Relaxed point defects in SrWN3 (C2/m)

Each is one defect in a periodic cell, named by the atoms that it adds and removes. Nearby atoms may have rearranged, and its site needn't be the most stable one. Unless it was free, the lattice is the bulk crystal's, which may come from another functional.

One N vacancy (N47Sr16W16, net moment 1 μB), relaxed in r2SCAN:
79
Lattice="1.8866 7.6263 -6.4084 1.8866 -7.6263 -6.4084 -16.0246 0 12.2179" pbc="T T T"
N 1.11 0 -10.39
Sr 1.194 -1.895 -8.589
Sr 1.194 1.895 -8.589
N 2.05 -3.878 -7.088
N 2.05 3.878 -7.088
N -1.889 0 -6.687
N -0.287 -1.945 -6.394
N 1.884 0 -6.399
N -0.287 1.945 -6.394
W -0.004 0 -5.807
W -0.215 -3.833 -5.677
W -0.215 3.833 -5.677
Sr -3.422 0 -4.555
Sr -3.429 -3.813 -4.484
Sr -3.429 3.813 -4.484
N -0.731 -3.829 -3.974
N -0.156 0 -4.031
N -0.731 3.829 -3.974
N -3.459 -1.872 -2.756
N -3.459 1.872 -2.756
N -3.461 -5.724 -2.735
N -3.461 5.724 -2.735
Sr -6.942 0 -2.515
Sr -0.767 -1.89 -2.254
Sr -0.767 1.89 -2.254
W -10.141 0 -1.322
W -4.004 -1.895 -1.06
W -4.004 1.895 -1.06
N -5.903 -5.756 -0.96
W -3.966 -5.714 -1.035
N -5.939 -1.913 -0.971
N -5.939 1.913 -0.971
W -3.966 5.714 -1.035
N -5.903 5.756 -0.96
N 0.171 0 -0.676
N -10.009 -1.895 -0.608
N -10.009 1.895 -0.608
N -3.873 -3.809 -0.36
N -3.888 0 -0.354
N -3.873 3.809 -0.36
N -8.383 -3.809 -0.222
N -8.368 0 -0.228
N -8.383 3.809 -0.222
N -2.247 -1.895 0.026
N -2.247 1.895 0.026
N -12.427 0 0.096
N -6.353 -5.757 0.379
N -6.316 -1.912 0.389
N -6.316 1.912 0.389
N -6.353 5.757 0.379
W -8.29 -5.715 0.453
W -8.251 -1.895 0.479
W -8.251 1.895 0.479
W -8.29 5.715 0.453
W -2.115 0 0.741
Sr -11.489 -1.89 1.672
Sr -11.489 1.89 1.672
Sr -5.314 0 1.934
N -8.795 -5.725 2.153
N -8.797 -1.871 2.174
N -8.797 1.871 2.174
N -8.795 5.725 2.153
N -11.524 -3.829 3.392
N -12.103 0 3.449
N -11.524 3.829 3.392
Sr -8.826 -3.813 3.902
Sr -8.826 3.813 3.902
Sr -8.833 0 3.975
W -12.041 -3.833 5.096
W -12.041 3.833 5.096
W -12.252 0 5.226
N -11.968 -1.945 5.812
N -11.968 1.945 5.812
N -10.367 0 6.105
N -14.306 -3.878 6.506
N -14.306 3.878 6.506
Sr -13.451 -1.895 8.007
Sr -13.451 1.895 8.007
N -13.367 0 9.808
